Relaxed structures from a DFT study of the fcc Cu(111) / one sheet of 2H-MoS2 / fcc Cu(111) junction

They can include metastable forms and reference structures, such as a clean host or a free molecule. Learned potentials proposed many of the starting structures, and made any amorphous part.

The stack (Cu188Mo12S24), relaxed in r2SCAN+rVV10 under constraints:
224
Lattice="10.9833 0 0 -5.4916 9.5118 0 0 0 37" pbc="T T F"
Cu 9.538 0.167 6.5
Cu 5.203 0.667 6.5
Cu 0.867 1.168 6.5
Cu 7.515 1.669 6.5
Cu 3.179 2.169 6.5
Cu -1.156 2.67 6.5
Cu 5.492 3.171 6.5
Cu 1.156 3.671 6.5
Cu 7.804 4.172 6.5
Cu 3.468 4.672 6.5
Cu -0.867 5.173 6.5
Cu 5.781 5.674 6.5
Cu 1.445 6.174 6.5
Cu -2.89 6.675 6.5
Cu 3.757 7.176 6.5
Cu -0.578 7.676 6.5
Cu 6.07 8.177 6.5
Cu 1.734 8.677 6.5
Cu -2.601 9.178 6.5
Cu 8.093 0.334 8.554
Cu 3.757 0.834 8.554
Cu -0.578 1.335 8.554
Cu 6.07 1.836 8.554
Cu 1.734 2.336 8.554
Cu 8.382 2.837 8.554
Cu 4.046 3.337 8.554
Cu -0.289 3.838 8.554
Cu 6.359 4.339 8.554
Cu 2.023 4.839 8.554
Cu -2.312 5.34 8.554
Cu 4.335 5.841 8.554
Cu 0 6.341 8.554
Cu 6.648 6.842 8.554
Cu 2.312 7.342 8.554
Cu -2.023 7.843 8.554
Cu 4.625 8.344 8.554
Cu 0.289 8.844 8.554
Cu -4.046 9.345 8.554
Cu 6.648 0.507 10.591
Cu 2.309 1.01 10.6
Cu 8.957 1.505 10.576
Cu 4.624 2.021 10.597
Cu 0.294 2.512 10.589
Cu 6.934 3.023 10.589
Cu 2.603 3.519 10.613
Cu -1.735 4.016 10.581
Cu 4.906 4.525 10.614
Cu 0.581 5.015 10.603
Cu 7.218 5.52 10.601
Cu 2.883 6.013 10.624
Cu -1.444 6.517 10.6
Cu 5.19 7.011 10.612
Cu 0.869 7.512 10.606
Cu -3.472 8.013 10.607
Cu 3.17 8.507 10.607
Cu -1.156 9.02 10.603
Cu 5.482 9.51 10.593
Cu 9.495 0.19 12.629
Cu 5.206 0.694 12.632
Cu 0.839 1.179 12.624
Cu 7.523 1.719 12.619
Cu 3.181 2.183 12.647
Cu -1.186 2.681 12.606
Cu 5.511 3.212 12.644
Cu 7.825 4.177 12.641
Cu -0.876 5.17 12.635
Cu 6.056 8.193 12.649
Cu 1.149 3.673 12.66
Cu 3.471 4.695 12.696
Cu 5.797 5.711 12.685
Cu 1.428 6.182 12.686
Cu -2.873 6.693 12.668
Cu 3.734 7.195 12.69
Cu -0.604 7.684 12.661
Cu 1.702 8.698 12.665
Cu -2.601 9.17 12.658
Cu 8.026 0.405 14.646
Cu 3.77 0.818 14.634
Cu -0.653 1.388 14.62
Cu 6.117 1.879 14.627
Cu -0.343 3.781 14.641
Cu -2.309 5.334 14.643
Cu -4.052 9.391 14.631
Cu 1.749 2.299 14.661
Cu 4.117 3.336 14.69
Cu 6.44 4.385 14.662
Cu 2.025 4.798 14.722
Cu 4.36 5.907 14.729
Cu -0.065 6.303 14.669
Cu 6.721 6.95 14.683
Cu 2.232 7.369 14.719
Cu 4.585 8.439 14.683
Cu 0.189 8.842 14.661
S 7.352 1.249 16.779
S -0.856 2.861 16.779
S 7.323 4.447 16.807
S -0.871 9.198 16.828
S 1.863 1.291 16.873
S 4.562 2.899 16.91
S -0.836 6.049 16.856
S -3.673 7.597 16.863
S 4.602 9.138 16.902
S 1.901 4.477 16.969
S 4.572 6.029 16.98
S 1.89 7.57 16.966
Mo 0.016 1.267 18.43
Mo 5.521 1.279 18.419
Mo 8.273 2.852 18.353
Mo 0.029 4.435 18.443
Mo -2.702 6.018 18.418
Mo 2.768 2.856 18.515
Mo 5.532 4.444 18.475
Mo 0.032 7.622 18.49
Mo 5.531 7.603 18.511
Mo -2.712 9.189 18.457
Mo 2.768 9.203 18.461
Mo 2.782 6.027 18.573
S 7.355 1.323 19.963
S -0.928 2.839 19.964
S 7.407 4.412 19.968
S -0.895 5.988 20.026
S -0.878 9.237 20.04
S 4.578 9.234 20.048
S 1.82 1.243 20.051
S 4.651 2.855 20.05
S 1.816 4.401 20.117
S 4.665 6.015 20.131
S -3.583 7.578 20.05
S 1.835 7.667 20.114
Cu 7.408 1.642 22.24
Cu -1.226 2.731 22.24
Cu 7.641 4.22 22.241
Cu 9.49 0.186 22.296
Cu 5.076 0.608 22.323
Cu 0.835 1.229 22.326
Cu 5.338 3.144 22.297
Cu 1.089 3.746 22.338
Cu -1.006 5.265 22.288
Cu 5.605 5.718 22.345
Cu -3.075 6.759 22.32
Cu 1.635 8.642 22.338
Cu 3.094 2.174 22.414
Cu 3.351 4.696 22.441
Cu 1.328 6.21 22.436
Cu 3.65 7.202 22.443
Cu -0.729 7.693 22.41
Cu 5.96 8.242 22.419
Cu -2.717 9.208 22.434
Cu 7.997 0.361 24.322
Cu -0.682 1.387 24.322
Cu 5.973 1.846 24.322
Cu 8.27 2.865 24.272
Cu -0.41 3.885 24.32
Cu 6.238 4.353 24.323
Cu -2.448 5.366 24.318
Cu 3.667 0.857 24.415
Cu 1.625 2.388 24.391
Cu 3.951 3.358 24.412
Cu 1.908 4.872 24.434
Cu 4.223 5.869 24.438
Cu -0.13 6.363 24.408
Cu 6.517 6.865 24.392
Cu 2.2 7.373 24.435
Cu -2.153 7.858 24.414
Cu 4.512 8.392 24.414
Cu 0.192 8.861 24.39
Cu -4.163 9.398 24.417
Cu 10.86 0.058 26.434
Cu 6.542 0.543 26.411
Cu 2.2 1.048 26.44
Cu 8.842 1.55 26.388
Cu 4.528 2.038 26.433
Cu 0.164 2.55 26.411
Cu 6.83 3.039 26.389
Cu 2.492 3.541 26.446
Cu -1.857 4.037 26.388
Cu 4.812 4.54 26.438
Cu 0.452 5.035 26.437
Cu 7.109 5.534 26.411
Cu -1.573 6.531 26.432
Cu 5.087 7.055 26.448
Cu 0.745 7.543 26.446
Cu -3.592 8.048 26.44
Cu 3.06 8.564 26.438
Cu -1.268 9.043 26.439
Cu 2.775 6.047 26.46
Cu 9.422 0.212 28.475
Cu 5.086 0.712 28.475
Cu 0.751 1.213 28.475
Cu 7.398 1.714 28.475
Cu 3.063 2.214 28.475
Cu -1.273 2.715 28.475
Cu 5.375 3.215 28.475
Cu 1.04 3.716 28.475
Cu 7.687 4.217 28.475
Cu 3.352 4.717 28.475
Cu -0.984 5.218 28.475
Cu 5.664 5.719 28.475
Cu 1.329 6.219 28.475
Cu -3.007 6.72 28.475
Cu 3.641 7.22 28.475
Cu -0.695 7.721 28.475
Cu 5.953 8.222 28.475
Cu 1.618 8.722 28.475
Cu -2.718 9.223 28.475
Cu 7.976 0.379 30.529
Cu 3.641 0.879 30.529
Cu -0.695 1.38 30.529
Cu 5.953 1.88 30.529
Cu 1.618 2.381 30.529
Cu 8.265 2.882 30.529
Cu 3.93 3.382 30.529
Cu -0.406 3.883 30.529
Cu 6.242 4.384 30.529
Cu 1.907 4.884 30.529
Cu -2.429 5.385 30.529
Cu 4.219 5.885 30.529
Cu -0.116 6.386 30.529
Cu 6.531 6.887 30.529
Cu 2.196 7.387 30.529
Cu -2.14 7.888 30.529
Cu 4.508 8.389 30.529
Cu 0.173 8.889 30.529
Cu -4.163 9.39 30.529

The stack (Cu187Mo12S24), relaxed in r2SCAN+rVV10 under constraints:
223
Lattice="10.9833 0 0 -5.4916 9.5118 0 0 0 37" pbc="T T F"
Cu 9.538 0.167 6.5
Cu 5.203 0.667 6.5
Cu 0.867 1.168 6.5
Cu 7.515 1.669 6.5
Cu 3.179 2.169 6.5
Cu -1.156 2.67 6.5
Cu 5.492 3.171 6.5
Cu 1.156 3.671 6.5
Cu 7.804 4.172 6.5
Cu 3.468 4.672 6.5
Cu -0.867 5.173 6.5
Cu 5.781 5.674 6.5
Cu 1.445 6.174 6.5
Cu -2.89 6.675 6.5
Cu 3.757 7.176 6.5
Cu -0.578 7.676 6.5
Cu 6.07 8.177 6.5
Cu 1.734 8.677 6.5
Cu -2.601 9.178 6.5
Cu 8.093 0.334 8.554
Cu 3.757 0.834 8.554
Cu -0.578 1.335 8.554
Cu 6.07 1.836 8.554
Cu 1.734 2.336 8.554
Cu 8.382 2.837 8.554
Cu 4.046 3.337 8.554
Cu -0.289 3.838 8.554
Cu 6.359 4.339 8.554
Cu 2.023 4.839 8.554
Cu -2.312 5.34 8.554
Cu 4.335 5.841 8.554
Cu 0 6.341 8.554
Cu 6.648 6.842 8.554
Cu 2.312 7.342 8.554
Cu -2.023 7.843 8.554
Cu 4.625 8.344 8.554
Cu 0.289 8.844 8.554
Cu -4.046 9.345 8.554
Cu 6.643 0.513 10.592
Cu 2.316 0.991 10.587
Cu 8.968 1.515 10.589
Cu 4.63 2.009 10.579
Cu 0.29 2.508 10.589
Cu 6.949 3.025 10.592
Cu 2.597 3.509 10.571
Cu -1.73 4.025 10.622
Cu 4.919 4.52 10.584
Cu 0.566 5.02 10.605
Cu 7.235 5.517 10.634
Cu 2.877 6.017 10.583
Cu -1.45 6.516 10.648
Cu 5.207 7.007 10.606
Cu 0.848 7.518 10.607
Cu -3.464 8.004 10.631
Cu 3.171 8.514 10.588
Cu -1.163 9.01 10.62
Cu -5.486 9.502 10.591
Cu 9.538 0.169 12.606
Cu 5.183 0.693 12.643
Cu 0.868 1.165 12.611
Cu 7.527 1.701 12.615
Cu 3.175 2.179 12.587
Cu -1.138 2.697 12.649
Cu 5.501 3.193 12.604
Cu 1.158 3.695 12.618
Cu 3.461 4.688 12.587
Cu 1.427 6.206 12.648
Cu 3.743 7.178 12.622
Cu 1.707 8.706 12.629
Cu 7.822 4.187 12.705
Cu -0.86 5.202 12.727
Cu 5.782 5.671 12.682
Cu -0.596 7.708 12.726
Cu 6.061 8.166 12.679
Cu -2.621 9.188 12.697
Cu -2.896 6.683 12.752
Cu 8.105 0.368 14.605
Cu -0.567 1.314 14.616
Cu 6.093 1.874 14.612
Cu 1.737 2.344 14.592
Cu 4.043 3.352 14.573
Cu 2.044 4.872 14.626
Cu 2.303 7.41 14.644
Cu 3.727 0.901 14.681
Cu 8.446 2.799 14.71
Cu -0.22 3.831 14.719
Cu 6.363 4.299 14.714
Cu 4.29 5.83 14.652
Cu 4.558 8.339 14.66
Cu 0.295 8.953 14.73
Cu -4.119 9.354 14.713
Cu -2.283 5.323 14.793
Cu 0.039 6.409 14.762
Cu 6.585 6.819 14.77
Cu -2.053 7.898 14.787
S 3.333 1.818 16.893
S 0.501 3.477 16.948
S 6.102 3.492 16.95
S 3.326 5.081 16.884
S 6.069 0.218 16.99
S 0.59 0.273 16.98
S 8.781 1.9 16.992
S 0.525 6.613 17.02
S 6.13 6.667 17.032
S 3.339 8.225 16.969
S -2.193 5.078 17.071
S -2.159 8.173 17.059
Mo -0.353 1.876 18.545
Mo 5.148 1.866 18.5
Mo 2.409 3.456 18.456
Mo 5.151 5.052 18.522
Mo 2.408 6.628 18.538
Mo 2.409 0.287 18.569
Mo 7.902 0.281 18.572
Mo 7.891 3.467 18.604
Mo -0.352 5.043 18.601
Mo -0.347 8.193 18.622
Mo 5.157 8.222 18.583
Mo -3.075 6.639 18.663
S 3.32 1.919 20.043
S 3.318 5.005 20.042
S 6.005 3.445 20.086
S 0.632 3.452 20.079
S 0.586 0.328 20.163
S 6.038 0.302 20.156
S 8.802 1.882 20.205
S 0.622 6.604 20.178
S 6.046 6.606 20.188
S 3.319 8.172 20.169
S -2.18 8.272 20.222
S -2.176 5.037 20.263
Cu 5.291 0.705 22.324
Cu 0.888 1.118 22.331
Cu 3.226 2.162 22.284
Cu 5.544 3.279 22.306
Cu 1.104 3.664 22.302
Cu 3.417 4.758 22.284
Cu 5.775 5.801 22.34
Cu 1.322 6.276 22.338
Cu 3.718 7.313 22.331
Cu 6.115 8.206 22.347
Cu -2.471 9.063 22.34
Cu 7.578 1.739 22.356
Cu -1.171 2.652 22.354
Cu 7.822 4.316 22.378
Cu -0.93 5.233 22.372
Cu 1.759 8.755 22.353
Cu 8.127 0.372 24.336
Cu 3.789 0.849 24.314
Cu -0.566 1.358 24.336
Cu 6.084 1.877 24.338
Cu 1.74 2.366 24.315
Cu 4.044 3.387 24.299
Cu -0.304 3.88 24.346
Cu 2.005 4.885 24.313
Cu 4.332 5.908 24.325
Cu 6.695 6.895 24.345
Cu 2.31 7.388 24.348
Cu 4.656 8.407 24.328
Cu 0.287 8.847 24.321
Cu -3.992 9.366 24.343
Cu 8.383 2.894 24.374
Cu 6.356 4.411 24.352
Cu -2.319 5.411 24.396
Cu -0.02 6.381 24.366
Cu -1.987 7.845 24.36
Cu 0.017 0.053 26.388
Cu 6.65 0.549 26.39
Cu 2.325 1.059 26.386
Cu 8.965 1.549 26.393
Cu 4.623 2.058 26.376
Cu 0.298 2.556 26.389
Cu 6.929 3.055 26.4
Cu 2.603 3.555 26.37
Cu -1.731 4.052 26.414
Cu 4.904 4.555 26.383
Cu 0.587 5.048 26.396
Cu 7.219 5.558 26.409
Cu 2.893 6.052 26.386
Cu -1.437 6.557 26.418
Cu 5.207 7.055 26.391
Cu 0.875 7.556 26.398
Cu -3.459 8.062 26.404
Cu 3.194 8.558 26.387
Cu -1.146 9.066 26.39
Cu 9.54 0.225 28.439
Cu 5.204 0.726 28.439
Cu 0.869 1.226 28.439
Cu 7.516 1.727 28.439
Cu 3.181 2.228 28.439
Cu -1.155 2.728 28.439
Cu 5.493 3.229 28.439
Cu 1.158 3.729 28.439
Cu 7.805 4.23 28.439
Cu 3.47 4.731 28.439
Cu -0.866 5.231 28.439
Cu 5.782 5.732 28.439
Cu 1.447 6.233 28.439
Cu -2.889 6.733 28.439
Cu 3.759 7.234 28.439
Cu -0.577 7.734 28.439
Cu 6.071 8.235 28.439
Cu 1.736 8.736 28.439
Cu -2.6 9.236 28.439
Cu 8.094 0.392 30.493
Cu 3.759 0.893 30.493
Cu -0.577 1.393 30.493
Cu 6.071 1.894 30.493
Cu 1.736 2.394 30.493
Cu 8.383 2.895 30.493
Cu 4.048 3.396 30.493
Cu -0.288 3.896 30.493
Cu 6.36 4.397 30.493
Cu 2.025 4.898 30.493
Cu -2.311 5.398 30.493
Cu 4.337 5.899 30.493
Cu 0.002 6.399 30.493
Cu 6.649 6.9 30.493
Cu 2.314 7.401 30.493
Cu -2.022 7.901 30.493
Cu 4.626 8.402 30.493
Cu 0.291 8.902 30.493
Cu -4.045 9.403 30.493

One of the parted halves (Cu95Mo12S24), relaxed in r2SCAN+rVV10 with the first 38 atoms held:
131
Lattice="10.9833 0 0 -5.4916 9.5118 0 0 0 37" pbc="T T F"
Cu 9.538 0.167 6.5
Cu 5.203 0.667 6.5
Cu 0.867 1.168 6.5
Cu 7.515 1.669 6.5
Cu 3.179 2.169 6.5
Cu -1.156 2.67 6.5
Cu 5.492 3.171 6.5
Cu 1.156 3.671 6.5
Cu 7.804 4.172 6.5
Cu 3.468 4.672 6.5
Cu -0.867 5.173 6.5
Cu 5.781 5.674 6.5
Cu 1.445 6.174 6.5
Cu -2.89 6.675 6.5
Cu 3.757 7.176 6.5
Cu -0.578 7.676 6.5
Cu 6.07 8.177 6.5
Cu 1.734 8.677 6.5
Cu -2.601 9.178 6.5
Cu 8.093 0.334 8.554
Cu 3.757 0.834 8.554
Cu -0.578 1.335 8.554
Cu 6.07 1.836 8.554
Cu 1.734 2.336 8.554
Cu 8.382 2.837 8.554
Cu 4.046 3.337 8.554
Cu -0.289 3.838 8.554
Cu 6.359 4.339 8.554
Cu 2.023 4.839 8.554
Cu -2.312 5.34 8.554
Cu 4.335 5.841 8.554
Cu 0 6.341 8.554
Cu 6.648 6.842 8.554
Cu 2.312 7.342 8.554
Cu -2.023 7.843 8.554
Cu 4.625 8.344 8.554
Cu 0.289 8.844 8.554
Cu -4.046 9.345 8.554
Cu 10.967 0.01 10.594
Cu 6.653 0.513 10.639
Cu 2.302 1.009 10.582
Cu 8.95 1.51 10.641
Cu 4.632 2.001 10.616
Cu 0.268 2.511 10.596
Cu 6.938 3 10.639
Cu 2.595 3.503 10.587
Cu -1.745 4.005 10.618
Cu 4.92 4.493 10.595
Cu 0.572 5.02 10.587
Cu 7.228 5.498 10.592
Cu 2.897 6.015 10.587
Cu -1.442 6.518 10.582
Cu 5.202 7.008 10.583
Cu 0.876 7.532 10.595
Cu -3.472 8.015 10.571
Cu 3.178 8.529 10.618
Cu -1.149 9.027 10.591
Cu 0.844 1.192 12.621
Cu 3.169 2.163 12.631
Cu 1.126 3.693 12.61
Cu 3.467 4.665 12.607
Cu -0.89 5.201 12.635
Cu 5.776 5.67 12.616
Cu 1.456 6.205 12.61
Cu -2.897 6.689 12.595
Cu 3.771 7.198 12.636
Cu -0.569 7.7 12.618
Cu 6.064 8.193 12.599
Cu -2.607 9.19 12.595
Cu 9.542 0.195 12.709
Cu 5.203 0.665 12.703
Cu -1.179 2.702 12.709
Cu 5.479 3.163 12.702
Cu 7.78 4.189 12.704
Cu 1.749 8.696 12.708
Cu 7.508 1.683 12.753
Cu 1.705 2.38 14.613
Cu 2.02 4.857 14.584
Cu 4.325 5.821 14.61
Cu 0.028 6.368 14.613
Cu 6.637 6.858 14.592
Cu -2.028 7.852 14.593
Cu -4.045 9.367 14.597
Cu 3.704 0.804 14.685
Cu -0.54 1.405 14.742
Cu 3.962 3.321 14.69
Cu -0.284 3.941 14.701
Cu 6.285 4.363 14.734
Cu -2.337 5.419 14.689
Cu 2.376 7.305 14.7
Cu 4.686 8.342 14.695
Cu 0.305 8.796 14.737
Cu 8.138 0.328 14.786
Cu 6.017 1.814 14.782
Cu 8.364 2.908 14.785
S 2.926 0.12 16.958
S 0.113 1.664 17.004
S 2.935 3.264 16.967
S 0.14 4.823 16.97
S 5.688 4.822 16.997
S -2.575 6.405 16.959
S 2.889 6.47 16.97
S 5.616 8.031 16.963
S 0.17 8.07 16.999
S 8.37 0.123 17.057
S 5.69 1.693 17.052
S 8.391 3.229 17.055
Mo 1.99 4.852 18.54
Mo -3.502 8.022 18.536
Mo 4.733 0.107 18.594
Mo 10.219 0.088 18.6
Mo 1.985 1.68 18.553
Mo -0.759 3.259 18.598
Mo 4.744 3.267 18.592
Mo 7.493 4.848 18.595
Mo -0.754 6.442 18.553
Mo 4.738 6.434 18.553
Mo 1.985 8.031 18.597
Mo 7.482 1.682 18.654
S 2.88 0.091 20.109
S 0.173 1.673 20.139
S 2.888 3.27 20.11
S 0.172 4.867 20.113
S 5.651 4.865 20.134
S 2.911 6.419 20.112
S -2.577 6.461 20.109
S 0.145 8.016 20.136
S 5.668 8.001 20.111
S 8.404 0.074 20.182
S 5.626 1.685 20.178
S 8.411 3.286 20.181

One of the parted halves (Cu95), relaxed in r2SCAN+rVV10 with the first 38 atoms held:
95
Lattice="10.9833 0 0 -5.4916 9.5118 0 0 0 37" pbc="T T F"
Cu 9.426 0.237 28.578
Cu 5.091 0.738 28.578
Cu 0.755 1.238 28.578
Cu 7.403 1.739 28.578
Cu 3.067 2.239 28.578
Cu -1.268 2.74 28.578
Cu 5.38 3.241 28.578
Cu 1.044 3.741 28.578
Cu 7.692 4.242 28.578
Cu 3.356 4.742 28.578
Cu -0.979 5.243 28.578
Cu 5.669 5.744 28.578
Cu 1.333 6.244 28.578
Cu -3.002 6.745 28.578
Cu 3.645 7.246 28.578
Cu -0.69 7.746 28.578
Cu 5.958 8.247 28.578
Cu 1.622 8.747 28.578
Cu -2.713 9.248 28.578
Cu 10.871 0.07 30.633
Cu 6.536 0.571 30.633
Cu 2.2 1.071 30.633
Cu 8.848 1.572 30.633
Cu 4.512 2.072 30.633
Cu 0.177 2.573 30.633
Cu 6.825 3.074 30.633
Cu 2.489 3.574 30.633
Cu -1.846 4.075 30.633
Cu 4.802 4.576 30.633
Cu 0.466 5.076 30.633
Cu 7.114 5.577 30.633
Cu 2.778 6.077 30.633
Cu -1.557 6.578 30.633
Cu 5.091 7.079 30.633
Cu 0.755 7.579 30.633
Cu -3.58 8.08 30.633
Cu 3.067 8.581 30.633
Cu -1.268 9.081 30.633
Cu 9.418 0.242 22.444
Cu 5.085 0.744 22.446
Cu 0.748 1.243 22.445
Cu 7.395 1.744 22.445
Cu 3.06 2.244 22.446
Cu -1.275 2.746 22.446
Cu 5.372 3.245 22.444
Cu 1.037 3.746 22.446
Cu 7.685 4.247 22.447
Cu 3.349 4.748 22.445
Cu -0.986 5.248 22.446
Cu 5.663 5.748 22.447
Cu 1.327 6.25 22.446
Cu -3.01 6.75 22.446
Cu 3.639 7.251 22.446
Cu -0.697 7.752 22.445
Cu 5.951 8.253 22.444
Cu 1.615 8.754 22.447
Cu -2.721 9.253 22.446
Cu 10.862 0.077 24.481
Cu 6.527 0.577 24.483
Cu 2.192 1.078 24.482
Cu 8.839 1.579 24.482
Cu 4.503 2.08 24.483
Cu 0.169 2.58 24.482
Cu 6.817 3.08 24.483
Cu 2.482 3.582 24.483
Cu -1.854 4.082 24.483
Cu 4.794 4.582 24.482
Cu 0.458 5.083 24.482
Cu 7.106 5.583 24.482
Cu 2.771 6.085 24.482
Cu -1.565 6.585 24.482
Cu 5.082 7.086 24.483
Cu 0.747 7.586 24.483
Cu -3.589 8.087 24.482
Cu 3.059 8.587 24.482
Cu -1.277 9.089 24.482
Cu 7.976 0.407 26.531
Cu 3.641 0.907 26.529
Cu -0.694 1.408 26.53
Cu 5.954 1.909 26.53
Cu 1.619 2.409 26.531
Cu 8.266 2.91 26.53
Cu 3.931 3.411 26.531
Cu -0.405 3.911 26.53
Cu 6.243 4.412 26.531
Cu 1.908 4.913 26.531
Cu -2.428 5.413 26.529
Cu 4.22 5.914 26.531
Cu -0.116 6.415 26.531
Cu 6.532 6.915 26.53
Cu 2.196 7.416 26.531
Cu -2.139 7.916 26.53
Cu 4.508 8.417 26.53
Cu 0.173 8.917 26.531
Cu -4.163 9.419 26.529
